Relaxed crystal structures

Ca2Se (R-3m), relaxed in PBE:
{"group": "R-3m", "cell": {"a": 4.113, "c": 40.21}, "sites": [["Ca", "3a", 0, 0, 0], ["Ca", "6c", 0, 0, 0.2463], ["Ca", "3b", 0, 0, 0.5], ["Se", "6c", 0, 0, 0.3771]]}

Th2Se (P63/mmc), relaxed in PBE:
{"group": "P6_3/mmc", "cell": {"a": 3.848, "c": 14.398}, "sites": [["Th", "4f", "1/3", "2/3", 0.6039], ["Se", "2b", 0, 0, 0.25]]}

Ac2Se (P4/nmm), relaxed in PBE:
{"group": "P4/nmm", "origin": 2, "cell": {"a": 4.412, "c": 11.753}, "sites": [["Ac", "2c", 0.25, 0.25, 0.8525], ["Ac", "2c", 0.25, 0.25, 0.394], ["Se", "2c", 0.25, 0.25, 0.1197]]}

Sr2Se (P4/nmm), relaxed in PBE:
{"group": "P4/nmm", "origin": 2, "cell": {"a": 4.438, "c": 12.179}, "sites": [["Sr", "2c", 0.25, 0.25, 0.8696], ["Sr", "2c", 0.25, 0.25, 0.3845], ["Se", "2c", 0.25, 0.25, 0.1275]]}
